Relaxed structures: amorphous SiO2/HfO2 with an oxide layer of 50% Sr and 50% Tc

Each slab has the added oxide between SiO2 below and HfO2 above. Learned potentials melted, quenched and relaxed it. DFT then relaxed only its middle, for up to 12 steps.

A slab (Hf24O114Si24Sr4Tc4), relaxed in r2SCAN:
170
Lattice="10.5 0 0 0 10.5 0 0 0 31" pbc="T T F"
O 3.967 4.629 5.26
O 3.258 1.998 5.495
O 1.226 3.705 5.551
O 4.621 7.228 5.593
Si 2.859 3.557 5.855
O 6.643 5.344 5.922
Si 5.016 5.669 6.007
O 9.648 1.973 6.323
O 9.304 4.615 6.303
O 6.356 9.007 6.257
O 3.869 9.921 6.311
O 8.404 7.239 6.361
Si 10.417 3.417 6.533
Si 4.815 8.59 6.527
O 8.76 9.915 6.484
Si 3.644 0.997 6.742
Si 8.084 5.656 6.687
Si 7.81 8.662 6.889
Si 8.967 0.831 7.272
O 5.014 1.647 7.33
O 2.965 3.715 7.466
O 4.716 5.544 7.584
O 7.546 1.38 7.83
O 2.458 1.23 7.884
O 0.539 3.223 8.052
O 4.599 8.04 8.056
O 2.336 6.853 8.24
O 8.011 5.58 8.316
Si 2.073 2.758 8.418
Si 6.07 1.26 8.477
Si 3.93 6.607 8.482
O 7.625 8.585 8.522
O 9.85 0.458 8.566
O 5.637 10.237 8.846
O 10.43 6.488 9.04
O 0.984 8.976 9.132
Si 1.219 7.401 9.282
Si 9.021 5.843 9.547
Si 6.565 9.139 9.64
O 6.001 2.281 9.707
Si 0.198 10.242 9.758
O 2.485 3.119 9.916
O 4.013 6.057 10.005
O 9.287 4.481 10.366
O 1.258 0.704 10.547
O 5.556 8.155 10.464
O 8.226 6.836 10.558
O 1.745 7.172 10.81
O 7.366 9.816 10.862
O 9.844 9.654 10.972
Si 5.963 2.672 11.263
Si 3.027 6.318 11.271
Si 2.962 3.439 11.42
O 4.573 3.442 11.552
O 7.217 3.541 11.711
O 3.498 0.102 11.769
Si 8.782 4.045 11.865
O 2.522 4.922 11.898
Si 1.996 0.751 12.002
Si 5.332 7.848 12.039
Si 8.573 9.672 11.967
O 5.889 1.292 12.129
Si 8.032 6.802 12.167
O 3.868 7.206 12.34
O 2.293 2.322 12.377
O 6.448 6.814 12.547
Si 4.848 0.208 12.626
O 9.739 3.037 12.561
O 8.681 5.454 12.747
O 8.669 8.18 12.706
O 5.409 9.233 12.9
O 8.47 0.24 13.104
O 1.31 0.08 13.286
O 4.433 0.786 14.157
Sr 9.992 1.528 14.161
O 7.122 8.375 14.985
Sr 1.577 8.939 15.039
O 0.681 3.578 15.571
O 9.63 9.501 15.554
Tc 4.595 1.064 15.914
O 3.385 7.395 15.881
O 4.835 2.703 16.046
Tc 8.392 8.405 16.057
O 6.029 0.138 16.203
O 2.995 0.352 16.291
O 9.039 6.826 16.264
O 3.278 4.752 16.523
O 5.691 6.06 16.853
Tc 3.986 6.206 16.966
Tc 0.247 3.793 17.191
O 9.03 3.694 17.259
O 1.51 8.957 17.54
O 7.737 8.82 17.637
O 0.732 5.323 17.779
O 4.605 1.044 18.118
O 0.961 2.472 18.08
O 7.834 1.099 18.186
O 4.711 8.83 18.171
Sr 7.747 5.651 18.285
Hf 2.998 9.894 18.277
Hf 6.314 10.307 18.389
O 3.544 6.471 18.647
Sr 0.736 7.502 19.477
O 2.578 0.816 19.768
Hf 8.089 2.082 19.839
O 6.448 3.568 19.792
O 9.902 0.813 20.008
O 2.762 3.403 20.048
O 9.741 3.419 20.017
O 9.269 6.181 20.047
O 6.326 6.353 20.046
O 2.873 8.743 20.021
O 6.206 1.066 20.074
Hf 4.8 7.679 20.139
O 6.322 9.109 20.068
Hf 4.387 2.056 20.176
Hf 0.973 2.179 20.29
O 1.219 5.866 21.162
Hf 6.138 4.821 21.323
O 4.249 5.968 21.307
Hf 9.834 4.957 21.382
O 4.352 0.693 21.62
Hf 2.73 4.737 21.593
Hf 2.639 9.977 21.598
O 8.016 1.135 21.663
Hf 6.376 10.256 21.713
O 1.127 0.862 21.842
O 4.615 3.407 21.854
O 0.858 8.883 21.908
Hf 9.736 10.489 21.868
O 0.97 3.449 21.962
O 7.974 4.26 21.986
O 4.587 8.689 21.96
O 8.101 9.128 22.046
O 2.764 1.694 23.582
O 6.261 1.696 23.58
O 9.76 1.693 23.577
O 2.764 6.944 23.58
O 6.257 6.944 23.582
O 9.762 6.943 23.578
O 2.765 4.221 23.773
O 6.259 4.222 23.774
O 9.764 4.219 23.773
O 2.765 9.47 23.774
O 6.26 9.472 23.772
O 9.762 9.471 23.773
Hf 1.014 3.105 24.061
Hf 4.512 3.104 24.065
Hf 8.011 3.105 24.062
Hf 1.012 8.356 24.059
Hf 4.513 8.354 24.063
Hf 8.011 8.356 24.062
Hf 2.765 0.44 25.165
Hf 6.263 0.441 25.164
Hf 9.763 0.443 25.162
Hf 2.764 5.69 25.164
Hf 6.261 5.69 25.166
Hf 9.764 5.691 25.161
O 1.009 1.736 25.534
O 4.516 1.734 25.54
O 8.014 1.735 25.537
O 1.01 6.985 25.531
O 4.512 6.983 25.538
O 8.014 6.982 25.532
O 1.016 4.543 25.588
O 4.511 4.54 25.595
O 8.012 4.541 25.588
O 1.015 9.795 25.586
O 4.513 9.792 25.591
O 8.011 9.793 25.588

A slab (Hf24O114Si24Sr4Tc4), relaxed in r2SCAN:
170
Lattice="10.5 0 0 0 10.5 0 0 0 31" pbc="T T F"
O 2.502 4.258 5.195
O 5.231 5.897 5.417
O 10.445 3.09 5.614
Si 3.899 4.96 5.845
O 7.493 2.953 6.039
O 7.966 6.501 6.074
Si 1.437 3.488 6.208
O 4.702 3.563 6.172
Si 9.06 3.06 6.554
Si 6.396 6.218 6.561
O 0.376 6.528 6.587
O 3.147 6.063 6.817
O 2.119 2.193 6.872
Si 6.14 3.351 6.921
Si 9.309 6.097 6.957
O 9.16 4.525 7.198
O 5.918 7.503 7.417
O 6.425 4.864 7.498
Si 1.668 5.991 7.508
O 9.197 1.808 7.587
O 1.319 4.409 7.568
O 5.834 2.175 7.991
O 3.481 0.656 8.237
O 5.696 10.062 8.155
Si 2.323 1.757 8.425
O 9.209 6.753 8.405
Si 6.169 8.598 8.576
Si 5.029 0.92 8.655
O 7.749 8.847 8.768
O 0.892 1.212 8.946
O 1.892 6.64 8.987
Si 9.854 1.72 9.07
Si 9.027 8.005 9.386
O 0.042 8.637 9.459
O 2.708 2.791 9.635
O 9.729 3.196 9.684
O 5.345 8.177 9.908
O 9.11 0.678 10.073
Si 1.33 7.761 10.071
O 5.205 1.26 10.217
O 2.712 8.645 10.411
O 8.54 7.479 10.857
Si 4.208 8.533 11.005
Si 2.506 3.316 11.175
Si 9.833 3.547 11.244
O 0.804 7.091 11.39
O 3.349 4.594 11.507
O 8.996 4.882 11.486
Si 8.698 0.8 11.635
O 0.905 3.699 11.597
Si 5.581 0.688 11.661
O 7.157 0.382 11.764
O 4.665 9.86 11.833
Si 8.369 6.291 11.914
O 9.088 2.332 12.08
O 4.309 7.333 12.136
O 6.769 6.091 12.18
O 2.806 2.135 12.305
O 9.482 10.253 12.609
O 5.327 1.787 12.826
Sr 2.045 5.96 12.828
Si 5.604 6.843 13.004
O 9.088 6.568 13.373
Si 3.887 2.124 13.516
O 6.286 8.102 13.745
O 1.159 0.044 13.883
O 5.008 5.909 14.176
O 3.881 3.584 14.3
Tc 10.127 9.933 14.345
O 10.377 2.827 14.546
O 3.701 1.083 14.71
O 7.68 1.812 14.743
O 8.099 4.565 14.795
O 0.059 8.35 14.767
O 8.159 9.567 14.758
Si 8.911 6.039 14.877
Si 4.088 4.967 15.095
Si 7.114 8.426 15.106
Tc 8.825 2.956 15.237
O 2.642 5.728 15.3
O 10.272 5.621 15.649
O 7.887 7.03 15.646
O 10.005 0.425 15.771
Sr 1.749 1.454 15.984
Sr 5.668 0.654 16.082
O 6.116 8.754 16.324
O 4.783 4.846 16.559
Hf 1.352 5.351 16.814
O 9.009 2.868 16.897
O 2.308 3.667 16.926
O 1.79 7.282 17.544
O 9.856 9.005 17.518
O 3.578 1.413 17.642
O 6.043 2.478 17.721
O 8.097 5.286 17.656
Sr 6.101 6.711 17.678
Hf 4.165 3.433 17.963
O 1.772 9.999 17.996
Tc 0.774 8.561 18.257
O 0.315 4.444 18.574
O 10.018 6.795 18.593
Tc 9.139 5.282 18.998
O 5.615 4.568 19.229
O 7.965 1.099 19.326
Hf 3.069 0.647 19.401
O 3.08 4.573 19.357
Hf 6.728 2.641 19.54
O 8.536 3.708 19.651
O 4.437 2.243 19.81
O 1.442 1.887 19.89
O 4.105 9.47 19.888
O 0.793 8.662 20.005
O 7.884 8.791 20.137
O 8.28 6.061 20.349
Hf 1.38 4.031 20.405
Hf 7.923 0.086 20.941
Hf 4.528 5.079 20.872
O 0.571 5.75 20.95
O 5.765 6.73 21.061
O 3.175 6.65 21.168
O 6.327 1.275 21.313
Hf 4.386 8.281 21.458
O 2.917 0.863 21.626
Hf 7.739 7.537 21.592
O 9.725 0.393 21.708
O 0.065 3.216 21.734
Hf 1.078 7.467 21.706
Hf 0.842 1.419 21.835
Hf 4.538 2.025 21.814
O 2.98 3.708 21.925
O 5.729 3.779 21.931
O 9.697 8.151 22.149
O 2.583 8.825 22.242
O 6.297 8.999 22.181
O 0.984 2.306 23.793
O 4.481 2.306 23.793
O 7.983 2.308 23.792
O 0.985 7.556 23.795
O 4.482 7.556 23.796
O 7.986 7.557 23.795
O 0.989 4.833 23.99
O 4.488 4.833 23.989
O 7.989 4.835 23.987
O 0.988 10.082 23.989
O 4.487 10.082 23.989
O 7.988 10.083 23.986
Hf 2.737 3.718 24.279
Hf 6.238 3.719 24.277
Hf 9.738 3.72 24.277
Hf 2.737 8.969 24.281
Hf 6.237 8.97 24.278
Hf 9.737 8.97 24.279
Hf 0.988 1.055 25.377
Hf 4.488 1.055 25.377
Hf 7.988 1.056 25.376
Hf 0.99 6.304 25.38
Hf 4.49 6.303 25.38
Hf 7.989 6.304 25.379
O 6.235 2.349 25.748
O 9.735 2.349 25.748
O 2.734 2.348 25.752
O 2.74 5.156 25.804
O 6.24 5.158 25.803
O 9.739 5.158 25.803
O 2.735 7.598 25.755
O 6.235 7.599 25.751
O 9.737 7.599 25.752
O 2.738 10.407 25.803
O 6.239 10.408 25.802
O 9.738 10.408 25.803

A slab (Hf24O114Si24Sr4Tc4), relaxed in r2SCAN:
170
Lattice="10.5 0 0 0 10.5 0 0 0 31" pbc="T T F"
O 4.016 4.548 5.436
O 9.2 5.596 5.508
O 5.059 8.904 5.517
O 6.581 5.103 5.642
O 1.372 5.433 5.555
O 3.246 7.139 5.615
O 7.426 7.683 5.681
O 5.934 2.507 5.8
O 7.062 10.428 5.754
O 8.515 2.015 5.903
O 2.529 9.743 5.894
Si 2.9 5.617 6.023
O 0.161 3.307 6.076
Si 5.436 4.038 6.107
Si 7.759 6.128 6.09
O 0.315 0.647 6.206
Si 0.003 4.905 6.229
Si 3.629 8.592 6.187
Si 6.535 8.962 6.183
Si 7.073 1.446 6.333
Si 9.963 1.967 6.606
Si 1.467 10.311 6.979
O 2.956 5.472 7.649
O 5.168 4.098 7.723
O 7.894 6.068 7.701
O 0.84 8.974 7.697
O 10.377 5.223 7.828
O 3.792 8.636 7.823
O 6.391 8.9 7.822
O 7.075 1.338 7.952
O 2.117 0.875 8.053
O 9.82 1.981 8.226
O 5.305 6.587 8.182
Si 4.356 5.309 8.447
O 4.625 1.343 8.531
Si 5.158 8.145 8.564
Si 9.157 5.873 8.681
Si 0.009 8.72 9.085
Si 6.095 1.604 9.19
O 9.681 7.332 9.154
O 9.525 10.006 9.166
Si 3.216 1.077 9.258
Si 9.704 1.065 9.553
O 6.436 3.047 9.873
O 8.519 4.946 9.877
O 3.994 5.258 10
O 5.201 8.379 10.14
O 6.091 0.401 10.281
O 3.073 2.337 10.29
O 3.48 10.314 10.276
O 0.957 8.724 10.402
O 0.519 1.301 10.493
O 8.463 1.428 10.513
Si 7.312 4.18 10.692
Si 4.967 9.846 10.773
O 6.22 5.208 11.296
Si 4.612 5.362 11.513
Si 3.332 2.542 11.886
O 7.996 3.466 11.976
Si 0.655 8.842 11.996
Si 0.684 1.28 12.123
Si 8.295 1.881 12.078
O 3.781 4.068 12.194
O 9.494 8.715 12.25
O 5.217 9.728 12.36
O 4.198 6.533 12.484
O 1.149 10.289 12.538
O 4.475 1.642 12.563
O 1.85 2.334 12.567
O 7.09 1.141 12.836
O 9.744 1.633 12.77
O 1.091 7.614 12.901
O 9.831 5.695 13.046
Si 5.582 0.623 13.23
Sr 2.076 5.58 13.454
O 7.643 7.261 13.476
Tc 9.347 7.277 13.463
Sr 5.299 8.037 14.274
O 5.472 0.164 14.717
O 9.81 7.573 15.051
O 3.161 7.114 15.246
O 10.027 2.662 15.413
O 1.172 5.371 15.891
O 5.977 6.053 16.167
O 6.617 8.619 16.437
Tc 2.385 6.394 16.638
O 9.986 0.242 16.704
Tc 9.999 1.911 16.934
Sr 6.27 0.65 17.07
O 3.43 5.368 17.416
Tc 6.194 7.194 17.406
O 8.471 2.5 17.612
Sr 9.603 5.292 17.611
O 0.903 2.571 17.725
O 1.513 7.454 17.68
O 4.777 2.18 17.767
O 4.569 7.906 17.754
O 8 7.103 17.926
O 5.932 6.305 19.032
O 6.796 1.035 19.429
O 10.083 6.556 19.545
O 2.79 1.304 19.608
O 9.95 1.334 19.614
Hf 4.562 2.511 19.595
O 9.863 3.899 19.595
O 6.496 8.798 19.633
O 6.478 3.666 19.694
O 2.88 3.813 19.669
O 2.912 6.574 19.737
O 2.921 9.063 19.738
O 10.014 9.064 19.678
Hf 8.383 7.859 19.887
Hf 8.182 2.44 20.002
Hf 1.203 2.488 19.984
Hf 4.57 7.789 19.976
Hf 1.252 7.77 20.064
O 4.787 1.024 21.108
O 8.068 6.273 21.066
Hf 6.489 10.369 21.096
Hf 6.374 5.024 21.166
Hf 2.969 5.14 21.183
Hf 9.937 5.173 21.173
Hf 2.974 10.489 21.163
Hf 9.968 10.459 21.199
O 4.793 6.319 21.361
O 1.178 1.089 21.486
O 8.203 1.071 21.506
O 1.163 6.317 21.487
O 1.135 3.794 21.594
O 4.669 3.808 21.613
O 8.216 3.787 21.634
O 8.24 9.028 21.594
O 4.721 9.053 21.61
O 1.182 9.054 21.654
O 2.946 4.939 23.288
O 6.447 4.94 23.288
O 9.946 4.939 23.287
O 2.944 10.191 23.3
O 6.447 10.19 23.297
O 9.944 10.191 23.302
O 2.946 2.41 23.487
O 6.443 2.412 23.488
O 9.944 2.412 23.489
O 2.946 7.665 23.492
O 6.444 7.664 23.491
O 9.945 7.664 23.492
Hf 1.195 3.526 23.769
Hf 4.695 3.525 23.771
Hf 8.194 3.526 23.77
Hf 1.195 8.779 23.784
Hf 4.696 8.777 23.782
Hf 8.195 8.778 23.783
Hf 2.945 0.942 24.882
Hf 6.444 0.94 24.881
Hf 9.943 0.944 24.883
Hf 2.945 6.187 24.874
Hf 6.444 6.187 24.874
Hf 9.944 6.186 24.874
O 1.194 4.891 25.244
O 4.696 4.891 25.244
O 8.197 4.892 25.244
O 1.195 2.087 25.299
O 4.693 2.085 25.302
O 8.193 2.087 25.3
O 1.195 7.331 25.303
O 4.693 7.331 25.304
O 8.193 7.332 25.303
O 1.196 10.145 25.259
O 4.699 10.143 25.256
O 8.193 10.145 25.259

A slab (Hf24O114Si24Sr4Tc4), relaxed in r2SCAN:
170
Lattice="10.5 0 0 0 10.5 0 0 0 31" pbc="T T F"
O 6.726 3.791 5.299
O 4.233 2.712 5.369
O 1.91 1.123 5.759
O 9.252 4.657 5.796
Si 5.255 3.833 5.985
O 4.84 5.424 5.963
O 0.233 6.815 6.113
O 0.331 9.541 6.135
Si 3.357 1.663 6.286
Si 7.985 3.82 6.327
O 4.16 0.255 6.513
O 8.288 2.269 6.646
O 8.543 8.26 6.588
Si 10.164 8.204 6.748
Si 10.364 5.351 6.751
Si 1.011 0.326 6.86
O 1.026 4.237 6.894
O 6.202 9.382 6.987
O 4.175 7.852 7.119
Si 4.406 6.244 7.329
Si 4.647 9.438 7.366
O 10.489 1.35 7.566
O 2.946 2.609 7.567
O 5.408 3.419 7.581
Si 7.622 9.087 7.641
O 7.623 4.59 7.718
O 3.037 5.492 7.72
Si 8.918 1.454 7.884
Si 2.288 4.052 7.895
O 8.337 10.475 7.978
O 1.908 10.267 8.085
O 9.9 5.67 8.283
O 10.433 8.205 8.362
O 5.475 5.844 8.538
Si 6.268 4.406 8.571
O 4.267 9.809 8.908
O 7.386 8.302 9.026
O 8.599 2.178 9.282
O 1.566 3.695 9.277
Si 10.288 6.881 9.289
Si 2.818 10.436 9.456
O 6.582 3.786 10.035
O 2.733 1.471 10.162
O 1.041 6.328 10.19
O 9.149 7.09 10.428
Si 7.699 2.686 10.507
Si 7.962 8.172 10.507
Si 1.915 2.88 10.614
O 2.399 9.331 10.556
O 8.52 9.636 10.913
O 7.012 1.376 11.163
O 0.602 2.341 11.391
O 2.447 4.237 11.457
O 8.667 3.355 11.639
Si 1.776 5.784 11.568
O 6.845 7.666 11.551
O 2.909 6.946 11.799
Si 7.854 0.2 11.929
Si 3.01 8.577 11.871
O 4.562 8.985 12.053
Si 9.849 2.466 12.398
O 9.16 0.933 12.614
Si 5.97 8.514 12.741
O 0.793 5.73 12.845
O 6.888 9.887 12.911
O 2.096 9.189 13.056
Sr 7.07 5.596 13.354
O 10.159 2.842 13.897
O 5.876 7.508 13.925
O 7.409 2.018 14.213
Si 0.158 6.113 14.339
O 9.075 5.942 14.371
Si 1.291 9.095 14.442
O 4.794 2.964 14.634
O 0.529 7.714 14.558
O 5.144 0.262 14.813
O 0.42 10.393 14.797
Hf 9.392 1.192 15.005
Tc 5.902 1.746 15.087
O 0.75 5.289 15.585
O 2.574 9.114 15.571
O 6.758 4.894 15.711
O 4.162 5.435 15.918
O 8.176 0.138 16.085
O 2.8 1.413 16.142
Sr 2.389 3.884 16.377
O 9.505 2.28 16.701
O 6.26 1.899 16.75
Sr 9.047 4.962 16.841
Tc 2.932 10.358 16.81
Tc 5.534 5.137 16.937
O 4.449 10.17 17.51
O 4.519 3.739 17.647
O 5.62 6.732 17.691
O 2.196 7.418 17.806
Hf 8.312 1.04 17.861
O 1.741 10.258 18.013
O 6.737 4.41 18.223
O 10.033 7.122 18.36
O 9.321 10.063 18.678
O 1.29 5.133 18.863
Tc 1.105 6.976 18.992
O 6.804 1.536 19.206
O 6.466 8.869 19.303
O 9.28 4.787 19.432
O 1.487 1.919 19.547
O 9.435 1.956 19.541
O 4.261 1.717 19.635
Hf 5.561 3.362 19.598
O 4.523 5.244 19.749
Hf 5.388 7.232 19.719
Hf 0.349 0.237 19.825
O 3.956 8.803 19.755
Hf 0.292 3.558 19.973
O 0.968 8.622 19.954
Hf 5.509 10.475 19.969
O 7.025 6.542 20.564
O 2.065 6.718 20.695
Sr 8.433 8.639 20.752
O 7.128 3.492 20.939
O 1.931 0.046 21.194
Hf 8.15 1.736 21.234
Hf 2.959 1.81 21.162
O 1.965 3.699 21.183
Hf 8.403 5.262 21.164
O 7.039 0.132 21.256
Hf 3.311 5.199 21.313
Hf 2.766 8.714 21.314
O 9.747 0.227 21.508
O 4.347 0.016 21.639
O 4.464 3.421 21.562
O 9.698 3.471 21.642
O 9.668 6.74 21.59
O 4.362 7.053 21.628
O 0.985 1.744 23.215
O 6.235 1.746 23.214
O 0.983 5.234 23.216
O 6.234 5.236 23.216
O 0.981 8.735 23.212
O 6.231 8.739 23.211
O 3.708 1.736 23.415
O 8.956 1.738 23.409
O 3.705 5.234 23.416
O 8.956 5.237 23.412
O 3.703 8.732 23.409
O 8.954 8.738 23.403
Hf 4.822 3.486 23.703
Hf 10.072 3.487 23.699
Hf 4.817 6.984 23.698
Hf 10.068 6.987 23.695
Hf 4.817 10.484 23.696
Hf 10.069 10.488 23.695
Hf 2.233 1.734 24.802
Hf 7.483 1.736 24.799
Hf 2.232 5.231 24.804
Hf 7.483 5.237 24.801
Hf 2.231 8.73 24.799
Hf 7.482 8.736 24.795
O 0.938 3.486 25.177
O 3.381 3.482 25.228
O 6.189 3.489 25.178
O 8.631 3.485 25.222
O 0.935 6.983 25.171
O 3.376 6.984 25.226
O 6.187 6.991 25.17
O 8.628 6.99 25.221
O 0.935 10.488 25.169
O 3.375 10.479 25.222
O 6.186 10.49 25.168
O 8.627 10.484 25.22

A slab (Hf24O114Si24Sr4Tc4), relaxed in r2SCAN:
170
Lattice="10.5 0 0 0 10.5 0 0 0 31" pbc="T T F"
O 2.177 1.953 5.104
O 4.917 3.121 5.366
O 10.025 1.533 5.522
O 7.594 2.522 5.619
O 1.139 9.95 5.624
O 7.888 10.375 5.751
Si 1.027 1.058 5.883
Si 3.613 2.255 5.877
O 4.228 0.771 6.051
O 7.317 7.693 6.148
Si 8.544 1.323 6.167
Si 6.32 3.353 6.203
O 6.665 4.953 6.211
O 0.892 7.412 6.363
O 9.104 5.886 6.484
O 3.289 8.769 6.502
O 0.946 4.78 6.705
Si 1.653 8.799 6.671
Si 7.544 6.204 6.791
Si 7.343 9.203 6.751
Si 0.102 6.146 7.013
Si 4.272 9.977 7.021
O 5.803 9.532 7.143
O 3.107 3.1 7.177
O 1.308 1.248 7.488
O 6.145 2.661 7.682
Si 2.081 4.221 7.712
O 8.712 1.345 7.812
O 8.376 9.32 8.031
O 3.034 5.487 8.068
O 1.35 9.315 8.213
O 3.615 0.023 8.406
O 7.179 6.339 8.37
Si 2.012 0.276 8.599
O 10.498 6.438 8.592
Si 8.544 0.18 8.935
Si 6.458 2.158 9.188
O 1.472 3.812 9.209
O 5.318 4.823 9.374
Si 3.917 5.674 9.383
O 4.711 7.118 9.396
O 7.08 0.66 9.466
Si 6.118 6.25 9.556
O 7.526 3.177 9.913
O 5.082 2.066 10.037
O 1.598 0.421 10.15
Si 10.445 6.948 10.137
O 9.577 10.447 10.112
O 0.706 8.337 10.438
Si 1.632 4.544 10.684
O 3.092 5.262 10.696
O 8.999 7.133 10.821
Si 0.463 9.902 10.767
O 0.585 5.726 10.941
O 6.621 6.463 11.056
Si 7.516 3.436 11.512
Si 5.014 2.232 11.642
O 8.394 4.726 11.891
Si 8.029 6.34 11.859
O 3.487 2.255 12.019
O 5.96 3.526 12.006
O 1.44 3.652 12.001
O 8.165 2.15 12.313
O 0.399 10.033 12.37
O 5.717 1.022 12.481
Si 2.374 2.805 13.037
Si 7.21 1.089 13.199
O 7.995 6.908 13.337
O 2.979 10.065 13.257
O 7.621 10.075 13.274
Si 1.512 0.023 13.504
O 1.306 1.676 13.542
O 1.823 7.376 13.87
Sr 5.118 9.404 13.931
O 0.406 5.031 14.121
O 5.455 6.771 14.139
O 3.096 3.47 14.299
Sr 9.368 3.14 14.434
Sr 9.177 8.744 14.373
O 7.381 4.649 14.538
O 7.147 1.822 14.633
O 0.751 10.072 14.883
Tc 1.241 6.247 14.981
Tc 6.653 6.067 15.125
O 2.512 5.543 15.861
O 0.044 7.041 16.001
O 7.647 7.225 15.991
O 3.616 10.049 15.977
O 6.602 9.851 16.226
O 9.132 1.541 16.295
Hf 3.445 3.067 16.277
O 5.029 1.964 16.442
Hf 0.363 0.68 16.497
O 1.783 2.051 16.506
O 5.774 5.432 16.493
Hf 6.971 1.331 16.637
O 9.774 4.341 16.762
O 4.784 7.794 16.823
O 9.329 9.238 16.843
O 2.094 8.128 16.997
Tc 3.595 8.956 17.263
Hf 7.47 8.751 17.689
O 3.679 4.319 17.795
Hf 0.174 8.23 17.949
O 7.242 2.793 18.028
O 0.891 10.167 18.066
Hf 4.728 5.865 18.346
Tc 10.289 4.539 18.373
O 0.737 5.982 18.435
O 7.433 0.038 18.601
O 3.994 9.997 18.616
O 0.653 3.173 18.854
O 6.217 7.583 18.915
O 8.958 7.65 18.886
O 3.379 7.19 19.09
O 8.924 4.738 19.444
O 5.879 4.965 19.653
Hf 7.196 3.474 19.797
O 0.724 8.398 19.945
Sr 0.585 0.517 20.267
O 8.867 2.028 20.546
Hf 7.574 0.367 20.613
Hf 4.139 0.451 20.621
O 5.968 1.944 20.573
O 2.647 1.746 20.73
Hf 2.401 7.525 20.878
Hf 5.901 7.546 20.931
Hf 9.479 7.585 20.917
O 5.917 9.586 20.919
O 8.943 9.5 21.02
O 3.052 9.376 21.074
O 7.653 6.622 21.325
O 0.637 6.367 21.359
O 4.188 6.489 21.377
O 7.57 3.802 22.058
O 0.609 3.731 22.181
O 4.117 3.697 22.275
O 4.329 1.139 22.499
O 7.564 1.225 22.537
O 0.527 1.277 22.518
Hf 2.326 2.709 22.612
Hf 9.39 2.694 22.64
Hf 5.839 2.737 22.737
O 2.362 7.168 23.086
O 5.864 7.167 23.08
O 9.377 7.164 23.085
Hf 0.634 5.63 23.284
Hf 4.134 5.633 23.283
Hf 7.639 5.631 23.282
O 2.383 4.645 23.781
O 5.884 4.647 23.78
O 9.383 4.641 23.79
O 2.367 9.738 23.762
O 5.873 9.74 23.751
O 9.367 9.734 23.765
Hf 0.613 0.337 24.31
Hf 4.114 0.339 24.3
Hf 7.615 0.339 24.311
O 2.373 1.675 24.465
O 5.871 1.674 24.467
O 9.374 1.671 24.483
Hf 2.37 8.07 24.891
Hf 5.871 8.075 24.886
Hf 9.373 8.067 24.893
O 0.624 6.816 25.03
O 4.123 6.82 25.023
O 7.624 6.822 25.021
O 0.619 9.257 25.611
O 4.126 9.261 25.603
O 7.613 9.26 25.611
